Relaxed structures from a DFT study of Cr on Al's site at the antiphase boundary on (110) in RuAl (Pm-3m)

They can include metastable forms and reference structures, such as a clean host or a free molecule. Learned potentials proposed many of the starting structures, and made any amorphous part.

A guest at one site (Al65CrRu66, net moment 1.5 μB), relaxed in r2SCAN:
132
Lattice="0 8.4377 0 -8.9495 0 0 -1.4916 0.5593 23.3739" pbc="T T T"
Ru -8.939 1.817 0.946
Ru -5.959 1.817 0.946
Ru -2.974 1.817 0.948
Al -7.449 3.928 0.945
Al -4.469 3.927 0.946
Al -1.481 3.927 0.946
Ru -8.94 6.035 0.948
Ru -5.957 6.035 0.947
Ru -2.975 6.035 0.949
Al -7.45 8.145 0.945
Al -4.469 8.146 0.942
Al -1.48 8.146 0.943
Ru -2.974 8.153 3.046
Al -7.448 1.826 3.064
Al -4.468 1.826 3.06
Al -1.478 1.826 3.059
Ru -8.938 3.935 3.054
Ru -5.956 3.935 3.055
Ru -2.973 3.935 3.053
Al -7.448 6.044 3.065
Al -4.467 6.044 3.062
Al -1.479 6.044 3.063
Ru -8.939 8.154 3.052
Ru -5.956 8.154 3.052
Ru -8.941 1.825 5.172
Ru -5.954 1.824 5.173
Ru -2.972 1.834 5.158
Al -7.448 3.939 5.169
Al -4.471 3.939 5.169
Al -1.476 3.94 5.168
Ru -2.973 6.047 5.164
Ru -8.938 6.056 5.175
Ru -5.956 6.056 5.175
Al -7.449 8.158 5.166
Al -4.456 8.157 5.159
Al -1.49 8.156 5.158
Al -7.45 1.833 7.249
Al -4.456 1.823 7.247
Al -1.49 1.822 7.249
Ru -8.943 3.932 7.303
Ru -5.954 3.932 7.304
Ru -2.973 3.938 7.282
Al -7.45 6.035 7.267
Al -4.467 6.047 7.257
Al -1.481 6.046 7.257
Ru -2.974 8.148 7.286
Ru -8.918 8.158 7.318
Ru -5.98 8.158 7.317
Al -7.448 3.979 9.333
Al -4.447 3.981 9.325
Al -1.499 3.978 9.325
Al -4.468 8.19 9.331
Al -1.476 8.192 9.333
Ru -5.957 1.84 9.448
Cr -7.444 8.209 9.37
Ru -8.937 1.842 9.45
Ru -2.974 1.842 9.464
Ru -8.929 6.089 9.478
Ru -5.969 6.091 9.477
Ru -2.971 6.073 9.474
Ru -7.454 2.334 11.553
Ru -4.481 2.349 11.552
Ru -1.48 2.348 11.553
Ru -7.453 6.574 11.589
Ru -4.469 6.562 11.573
Ru -1.49 6.561 11.573
Al -8.935 4.447 11.726
Al -5.974 4.447 11.725
Al -2.979 4.443 11.731
Al -8.94 8.655 11.718
Al -5.967 8.656 11.72
Al -2.98 8.669 11.73
Al -8.944 2.36 13.783
Al -5.962 2.359 13.783
Al -2.978 2.361 13.782
Ru -7.453 4.463 13.766
Ru -4.472 4.468 13.76
Ru -1.485 4.468 13.761
Al -8.946 6.578 13.797
Al -5.96 6.579 13.797
Al -2.978 6.581 13.793
Ru -7.453 8.69 13.766
Ru -4.472 8.69 13.759
Ru -1.483 8.69 13.759
Ru -7.454 2.359 15.885
Ru -4.471 2.357 15.881
Ru -1.487 2.357 15.881
Al -8.947 4.47 15.883
Al -5.96 4.47 15.883
Al -2.979 4.468 15.879
Ru -7.454 6.575 15.888
Ru -4.469 6.578 15.888
Ru -1.489 6.577 15.887
Al -8.944 8.688 15.882
Al -5.963 8.688 15.881
Al -2.978 8.69 15.879
Al -8.946 2.365 17.988
Al -5.961 2.365 17.989
Al -2.979 2.364 17.987
Ru -7.454 4.475 17.997
Ru -4.47 4.474 17.996
Ru -1.489 4.475 17.996
Al -8.946 6.584 17.991
Al -5.962 6.584 17.992
Al -2.979 6.584 17.993
Ru -7.454 8.694 17.997
Ru -4.471 8.694 17.996
Ru -1.488 8.694 17.996
Ru -7.453 2.372 20.102
Ru -4.47 2.372 20.102
Ru -1.487 2.371 20.102
Al -8.945 4.48 20.104
Al -5.96 4.48 20.104
Al -2.978 4.48 20.105
Ru -7.454 6.59 20.103
Ru -4.47 6.591 20.104
Ru -1.487 6.591 20.104
Al -8.945 8.699 20.104
Al -5.961 8.699 20.105
Al -2.978 8.699 20.104
Al -8.943 2.373 22.211
Al -5.959 2.373 22.212
Al -2.976 2.373 22.212
Ru -7.451 4.483 22.211
Ru -4.468 4.483 22.213
Ru -1.485 4.483 22.211
Al -8.943 6.593 22.213
Al -5.96 6.593 22.213
Al -2.976 6.593 22.213
Ru -7.452 8.702 22.211
Ru -4.468 8.702 22.212
Ru -1.484 8.702 22.211

A guest at one site (Al65CrRu66), relaxed in r2SCAN:
132
Lattice="0 8.4377 0 -8.9495 0 0 -1.4916 0.5593 23.3739" pbc="T T T"
Ru -8.94 1.814 0.943
Ru -5.956 1.814 0.942
Ru -2.973 1.814 0.929
Al -4.467 3.926 0.948
Al -1.48 3.926 0.948
Ru -2.973 6.033 0.95
Al -4.467 8.143 0.947
Al -1.481 8.143 0.948
Al -7.449 3.925 0.955
Ru -8.939 6.034 0.952
Ru -5.956 6.033 0.951
Al -7.449 8.144 0.954
Al -7.448 1.818 3.05
Al -4.447 1.819 3.037
Al -1.5 1.819 3.036
Ru -8.941 3.915 3.066
Ru -5.953 3.917 3.066
Ru -2.973 3.931 3.052
Al -7.448 6.038 3.065
Al -4.471 6.038 3.065
Al -1.474 6.037 3.065
Ru -2.973 8.143 3.051
Ru -8.942 8.159 3.065
Ru -5.952 8.158 3.064
Ru -8.923 1.819 5.197
Ru -5.974 1.82 5.195
Ru -2.973 1.821 5.167
Al -4.459 3.929 5.167
Al -1.489 3.929 5.167
Al -7.448 3.958 5.154
Ru -8.948 6.04 5.185
Ru -5.949 6.04 5.184
Ru -2.973 6.04 5.165
Al -7.447 8.116 5.151
Al -4.458 8.144 5.167
Al -1.49 8.144 5.166
Cr -7.451 1.813 7.124
Al -4.454 1.812 7.274
Al -1.497 1.813 7.275
Ru -8.923 3.893 7.285
Ru -5.978 3.892 7.285
Ru -2.977 3.922 7.289
Al -7.449 6.03 7.257
Al -4.452 6.032 7.26
Al -1.5 6.031 7.261
Ru -2.975 8.142 7.289
Ru -8.919 8.172 7.286
Ru -5.981 8.174 7.288
Al -7.448 3.949 9.331
Al -4.464 3.954 9.322
Al -1.481 3.954 9.323
Al -7.447 8.185 9.336
Al -4.464 8.177 9.324
Al -1.481 8.177 9.323
Ru -8.927 1.83 9.453
Ru -5.964 1.83 9.457
Ru -2.972 1.833 9.486
Ru -8.94 6.054 9.456
Ru -5.954 6.053 9.456
Ru -2.971 6.052 9.477
Ru -7.457 2.357 11.564
Ru -4.477 2.355 11.572
Ru -1.487 2.357 11.572
Ru -7.456 6.575 11.561
Ru -4.474 6.573 11.566
Ru -1.488 6.573 11.568
Al -8.946 4.453 11.732
Al -5.964 4.453 11.73
Al -2.979 4.45 11.732
Al -8.948 8.676 11.729
Al -5.963 8.675 11.729
Al -2.979 8.67 11.733
Al -8.943 2.378 13.791
Al -5.963 2.378 13.792
Al -2.977 2.378 13.79
Ru -7.452 4.487 13.765
Ru -4.47 4.487 13.765
Ru -1.486 4.486 13.767
Al -8.943 6.596 13.79
Al -5.963 6.597 13.789
Al -2.978 6.596 13.791
Ru -7.452 8.705 13.765
Ru -4.469 8.705 13.765
Ru -1.485 8.704 13.766
Ru -7.454 2.369 15.888
Ru -4.47 2.369 15.886
Ru -1.487 2.369 15.887
Al -8.945 4.481 15.883
Al -5.961 4.481 15.884
Al -2.979 4.481 15.884
Ru -7.453 6.588 15.888
Ru -4.471 6.589 15.886
Ru -1.487 6.588 15.888
Al -8.944 8.7 15.884
Al -5.961 8.701 15.884
Al -2.979 8.7 15.884
Al -8.945 2.373 17.991
Al -5.961 2.373 17.991
Al -2.979 2.373 17.991
Ru -7.454 4.484 17.998
Ru -4.471 4.483 17.998
Ru -1.487 4.484 17.998
Al -8.945 6.592 17.993
Al -5.96 6.592 17.994
Al -2.981 6.592 17.993
Ru -7.455 8.702 17.999
Ru -4.471 8.702 17.998
Ru -1.487 8.702 17.998
Ru -7.454 2.377 20.102
Ru -4.47 2.377 20.103
Ru -1.486 2.377 20.102
Al -8.944 4.485 20.106
Al -5.961 4.485 20.106
Al -2.977 4.485 20.106
Ru -7.454 6.596 20.105
Ru -4.47 6.596 20.108
Ru -1.487 6.596 20.105
Al -8.944 8.704 20.107
Al -5.961 8.705 20.106
Al -2.978 8.704 20.106
Al -8.943 2.375 22.211
Al -5.963 2.375 22.205
Al -2.971 2.375 22.205
Ru -7.451 4.485 22.213
Ru -4.467 4.484 22.214
Ru -1.483 4.485 22.212
Al -8.943 6.594 22.216
Al -5.96 6.594 22.217
Al -2.975 6.594 22.217
Ru -7.451 8.702 22.213
Ru -4.467 8.703 22.214
Ru -1.484 8.702 22.212

A guest at one site (Al65CrRu66), relaxed in r2SCAN:
132
Lattice="0 8.4377 0 -8.9495 0 0 -1.4916 0.5593 23.3739" pbc="T T T"
Ru -2.975 1.815 0.946
Al -4.471 3.924 0.95
Al -1.477 3.923 0.949
Ru -2.974 6.029 0.946
Al -7.449 8.142 0.942
Al -4.456 8.142 0.931
Al -1.494 8.143 0.929
Ru -8.943 1.804 0.957
Ru -5.953 1.805 0.955
Al -7.45 3.924 0.953
Ru -8.944 6.041 0.956
Ru -5.954 6.04 0.955
Al -7.448 1.838 3.048
Al -7.448 6.017 3.047
Ru -2.972 8.145 3.048
Al -4.461 1.816 3.061
Al -1.486 1.817 3.061
Ru -8.947 3.926 3.072
Ru -5.948 3.927 3.07
Ru -2.973 3.927 3.05
Al -4.461 6.038 3.06
Al -1.486 6.036 3.06
Ru -8.921 8.145 3.08
Ru -5.977 8.146 3.08
Cr -7.45 8.148 5.109
Ru -8.919 1.786 5.165
Ru -5.977 1.786 5.165
Ru -2.974 1.816 5.167
Al -7.448 3.926 5.16
Al -4.45 3.927 5.164
Al -1.499 3.926 5.165
Ru -2.975 6.043 5.166
Ru -8.919 6.071 5.163
Ru -5.978 6.071 5.164
Al -4.456 8.146 5.165
Al -1.493 8.145 5.166
Al -7.449 1.821 7.268
Al -4.465 1.814 7.258
Al -1.485 1.814 7.258
Ru -8.943 3.923 7.261
Ru -5.955 3.923 7.261
Ru -2.976 3.923 7.283
Al -7.449 6.026 7.267
Al -4.467 6.031 7.257
Al -1.483 6.03 7.257
Ru -8.926 8.143 7.253
Ru -5.974 8.144 7.252
Ru -2.976 8.14 7.289
Al -7.447 3.954 9.308
Al -4.472 3.954 9.312
Al -1.475 3.954 9.311
Al -7.448 8.171 9.315
Al -4.462 8.173 9.327
Al -1.485 8.173 9.328
Ru -8.938 1.825 9.47
Ru -5.956 1.824 9.47
Ru -2.972 1.834 9.476
Ru -2.973 6.048 9.475
Ru -8.94 6.057 9.469
Ru -5.956 6.058 9.469
Ru -7.453 2.358 11.569
Ru -4.471 2.358 11.572
Ru -1.488 2.357 11.571
Ru -7.454 6.573 11.572
Ru -4.472 6.577 11.573
Ru -1.489 6.578 11.572
Al -8.946 4.454 11.73
Al -5.962 4.453 11.73
Al -2.978 4.453 11.729
Al -8.944 8.673 11.732
Al -5.963 8.673 11.732
Al -2.979 8.673 11.736
Al -8.943 2.38 13.79
Al -5.961 2.38 13.791
Al -2.977 2.379 13.792
Ru -7.452 4.488 13.767
Ru -4.469 4.487 13.767
Ru -1.486 4.487 13.767
Al -8.944 6.598 13.792
Al -5.961 6.598 13.793
Al -2.977 6.598 13.793
Ru -7.452 8.706 13.768
Ru -4.469 8.707 13.77
Ru -1.485 8.707 13.769
Ru -7.454 2.371 15.888
Ru -4.47 2.371 15.888
Ru -1.486 2.372 15.888
Al -8.945 4.483 15.884
Al -5.96 4.483 15.886
Al -2.979 4.483 15.887
Ru -7.454 6.59 15.889
Ru -4.471 6.59 15.889
Ru -1.487 6.589 15.888
Al -8.945 8.701 15.886
Al -5.962 8.702 15.886
Al -2.977 8.702 15.886
Al -8.945 2.373 17.993
Al -5.962 2.374 17.993
Al -2.978 2.374 17.993
Ru -7.455 4.484 18
Ru -4.471 4.484 18.002
Ru -1.487 4.484 18
Al -8.946 6.594 17.993
Al -5.962 6.592 17.994
Al -2.978 6.592 17.993
Ru -7.454 8.703 17.998
Ru -4.47 8.703 17.999
Ru -1.487 8.703 17.999
Ru -7.454 2.377 20.105
Ru -4.47 2.377 20.106
Ru -1.486 2.377 20.106
Al -8.944 4.486 20.107
Al -5.963 4.485 20.11
Al -2.976 4.486 20.109
Ru -7.454 6.596 20.106
Ru -4.47 6.596 20.106
Ru -1.486 6.596 20.106
Al -8.944 8.704 20.105
Al -5.964 8.704 20.101
Al -2.974 8.704 20.102
Al -8.943 2.374 22.222
Al -5.96 2.376 22.214
Al -2.975 2.376 22.215
Ru -7.453 4.483 22.216
Ru -4.468 4.484 22.214
Ru -1.482 4.483 22.215
Al -8.943 6.594 22.221
Al -5.961 6.592 22.215
Al -2.975 6.592 22.215
Ru -7.45 8.702 22.209
Ru -4.468 8.703 22.201
Ru -1.485 8.703 22.209

A guest at one site (Al65CrRu66), relaxed in r2SCAN:
132
Lattice="0 8.4377 0 -8.9495 0 0 -1.4916 0.5593 23.3739" pbc="T T T"
Ru -8.92 1.782 0.945
Ru -5.977 1.782 0.946
Ru -2.974 1.812 0.946
Al -7.45 3.924 0.945
Al -4.453 3.924 0.943
Al -1.497 3.924 0.944
Ru -2.974 6.033 0.946
Ru -8.92 6.064 0.946
Ru -5.976 6.063 0.946
Al -4.455 8.143 0.944
Al -1.495 8.142 0.942
Cr -7.448 8.144 0.95
Ru -8.944 3.923 3.034
Ru -5.95 3.923 3.033
Ru -8.92 8.141 3.019
Ru -5.976 8.142 3.021
Al -7.448 1.829 3.066
Al -4.463 1.813 3.056
Al -1.484 1.814 3.055
Ru -2.974 3.923 3.051
Al -7.448 6.017 3.065
Al -4.462 6.034 3.056
Al -1.484 6.033 3.055
Ru -2.973 8.142 3.054
Ru -8.942 1.809 5.153
Ru -5.954 1.808 5.153
Ru -2.973 1.818 5.161
Al -7.448 3.924 5.157
Al -4.472 3.924 5.158
Al -1.477 3.924 5.158
Ru -8.943 6.044 5.153
Ru -5.954 6.045 5.153
Ru -2.972 6.034 5.161
Al -7.449 8.143 5.163
Al -4.457 8.143 5.175
Al -1.489 8.143 5.174
Al -7.449 1.807 7.249
Al -7.449 6.025 7.249
Al -4.466 1.808 7.255
Al -1.483 1.807 7.255
Ru -8.941 3.918 7.277
Ru -5.958 3.918 7.278
Ru -2.975 3.918 7.278
Al -4.466 6.025 7.255
Al -1.483 6.025 7.255
Ru -8.941 8.136 7.283
Ru -5.958 8.137 7.283
Ru -2.975 8.136 7.29
Al -7.448 3.951 9.315
Al -4.466 3.951 9.314
Al -1.481 3.951 9.314
Al -7.448 8.17 9.318
Al -4.467 8.17 9.323
Al -1.479 8.17 9.323
Ru -8.938 1.829 9.475
Ru -5.956 1.828 9.475
Ru -2.972 1.829 9.475
Ru -8.938 6.047 9.475
Ru -5.957 6.047 9.475
Ru -2.972 6.046 9.475
Ru -7.454 2.363 11.573
Ru -4.471 2.362 11.572
Ru -1.487 2.361 11.573
Ru -7.455 6.581 11.573
Ru -4.472 6.581 11.573
Ru -1.488 6.581 11.573
Al -8.946 4.458 11.731
Al -5.962 4.458 11.732
Al -2.979 4.457 11.732
Al -8.945 8.678 11.732
Al -5.963 8.677 11.731
Al -2.979 8.677 11.732
Al -8.944 2.383 13.793
Al -5.961 2.383 13.793
Al -2.977 2.383 13.793
Ru -7.453 4.491 13.77
Ru -4.469 4.491 13.77
Ru -1.486 4.491 13.769
Al -8.944 6.602 13.793
Al -5.961 6.602 13.793
Al -2.977 6.602 13.793
Ru -7.453 8.71 13.768
Ru -4.469 8.71 13.768
Ru -1.486 8.71 13.769
Ru -7.454 2.374 15.89
Ru -4.47 2.374 15.89
Ru -1.487 2.374 15.889
Al -8.945 4.486 15.888
Al -5.962 4.486 15.889
Al -2.977 4.486 15.889
Ru -7.454 6.593 15.89
Ru -4.471 6.593 15.89
Ru -1.486 6.593 15.889
Al -8.945 8.705 15.886
Al -5.964 8.705 15.883
Al -2.976 8.704 15.883
Al -8.945 2.375 17.999
Al -5.963 2.377 17.995
Al -2.977 2.377 17.995
Ru -7.456 4.486 18.004
Ru -4.471 4.486 18.002
Ru -1.485 4.486 18.003
Al -8.945 6.595 17.999
Al -5.963 6.594 17.995
Al -2.977 6.594 17.995
Ru -7.454 8.705 17.998
Ru -4.471 8.705 17.992
Ru -1.487 8.705 17.998
Ru -7.452 2.372 20.112
Ru -4.471 2.38 20.104
Ru -1.489 2.371 20.112
Al -8.945 4.487 20.114
Al -5.966 4.487 20.112
Al -2.972 4.487 20.111
Ru -7.451 6.604 20.112
Ru -4.471 6.596 20.104
Ru -1.488 6.605 20.112
Al -8.944 8.706 20.108
Al -5.956 8.706 20.097
Al -2.984 8.706 20.095
Al -8.943 2.389 22.203
Al -5.957 2.374 22.213
Al -2.978 2.373 22.213
Ru -7.446 4.484 22.229
Ru -4.467 4.484 22.21
Ru -1.49 4.483 22.23
Al -8.943 6.579 22.204
Al -5.957 6.594 22.213
Al -2.978 6.594 22.213
Ru -7.471 8.703 22.243
Ru -4.468 8.703 22.207
Ru -1.465 8.703 22.242

A guest at one site (Al65CrRu66), relaxed in r2SCAN:
132
Lattice="0 8.4377 0 -8.9495 0 0 -1.4916 0.5593 23.3739" pbc="T T T"
Ru -8.919 1.815 0.914
Ru -5.978 1.814 0.915
Ru -2.974 1.813 0.95
Al -4.464 3.923 0.943
Al -1.486 3.923 0.942
Ru -8.946 6.032 0.929
Ru -5.951 6.032 0.928
Ru -2.975 6.032 0.947
Al -4.465 8.144 0.942
Al -1.484 8.144 0.942
Al -7.449 3.939 0.953
Al -7.449 8.127 0.952
Ru -8.942 3.918 3.043
Ru -5.954 3.917 3.043
Ru -2.972 8.143 3.05
Ru -8.941 8.15 3.042
Ru -5.954 8.151 3.042
Al -7.449 1.815 3.056
Al -4.459 1.816 3.068
Al -1.487 1.816 3.066
Ru -2.972 3.926 3.051
Al -7.447 6.034 3.05
Al -4.47 6.035 3.051
Al -1.478 6.035 3.051
Ru -8.941 1.818 5.163
Ru -5.957 1.819 5.163
Ru -2.974 1.819 5.168
Al -7.449 3.925 5.157
Al -4.467 3.927 5.162
Al -1.482 3.927 5.163
Ru -8.938 6.038 5.157
Ru -5.958 6.037 5.157
Ru -2.974 6.037 5.158
Al -7.449 8.146 5.157
Al -4.466 8.143 5.161
Al -1.482 8.143 5.162
Al -7.45 1.809 7.256
Al -4.469 1.809 7.26
Al -1.481 1.809 7.26
Ru -8.941 3.92 7.281
Ru -5.959 3.919 7.281
Ru -2.975 3.919 7.281
Al -7.449 6.027 7.256
Al -4.467 6.027 7.254
Al -1.482 6.028 7.253
Ru -8.941 8.138 7.281
Ru -5.958 8.139 7.281
Ru -2.975 8.139 7.28
Al -7.447 3.953 9.318
Al -4.465 3.953 9.317
Al -1.481 3.953 9.318
Al -7.447 8.172 9.318
Al -4.464 8.171 9.318
Al -1.482 8.172 9.318
Ru -8.938 1.83 9.476
Ru -5.955 1.83 9.476
Ru -2.972 1.83 9.476
Ru -5.955 6.05 9.476
Ru -2.971 6.048 9.475
Ru -8.938 6.051 9.475
Ru -7.455 2.361 11.574
Ru -4.472 2.361 11.574
Ru -1.489 2.361 11.574
Ru -7.455 6.578 11.575
Ru -4.473 6.58 11.575
Ru -1.489 6.578 11.574
Al -8.946 4.456 11.732
Al -5.962 4.457 11.732
Al -2.98 4.457 11.731
Al -8.946 8.675 11.732
Al -5.963 8.675 11.732
Al -2.979 8.676 11.733
Al -8.943 2.381 13.793
Al -5.963 2.382 13.79
Al -2.975 2.382 13.79
Ru -7.453 4.49 13.769
Ru -4.469 4.489 13.769
Ru -1.485 4.49 13.769
Al -8.945 6.601 13.794
Al -5.961 6.601 13.797
Al -2.976 6.601 13.796
Ru -7.452 8.708 13.769
Ru -4.469 8.709 13.769
Ru -1.485 8.709 13.769
Ru -7.452 2.372 15.887
Ru -4.47 2.372 15.882
Ru -1.487 2.372 15.887
Al -8.945 4.483 15.893
Al -5.962 4.485 15.888
Al -2.978 4.485 15.888
Ru -7.455 6.591 15.893
Ru -4.47 6.591 15.892
Ru -1.486 6.591 15.892
Al -8.945 8.704 15.892
Al -5.962 8.701 15.887
Al -2.977 8.701 15.888
Al -8.944 2.375 17.994
Al -5.956 2.375 17.984
Al -2.985 2.375 17.982
Ru -7.452 4.478 18.007
Ru -4.472 4.486 18
Ru -1.489 4.477 18.008
Al -8.946 6.594 18
Al -5.966 6.594 17.999
Al -2.974 6.594 17.998
Ru -7.451 8.711 18.007
Ru -4.472 8.703 17.999
Ru -1.489 8.712 18.007
Ru -7.475 2.376 20.136
Ru -4.47 2.378 20.1
Ru -1.466 2.377 20.134
Al -8.944 4.501 20.098
Al -5.96 4.484 20.108
Al -2.979 4.484 20.108
Ru -7.447 6.596 20.121
Ru -4.469 6.596 20.103
Ru -1.493 6.597 20.122
Al -8.944 8.689 20.097
Al -5.958 8.705 20.108
Al -2.98 8.706 20.107
Cr -8.942 2.375 22.212
Al -5.949 2.374 22.212
Al -2.986 2.375 22.211
Ru -7.471 4.454 22.213
Ru -4.469 4.482 22.212
Ru -1.465 4.454 22.212
Al -8.942 6.594 22.212
Al -5.945 6.594 22.211
Al -2.991 6.593 22.212
Ru -7.471 8.734 22.212
Ru -4.466 8.706 22.212
Ru -1.464 8.734 22.211
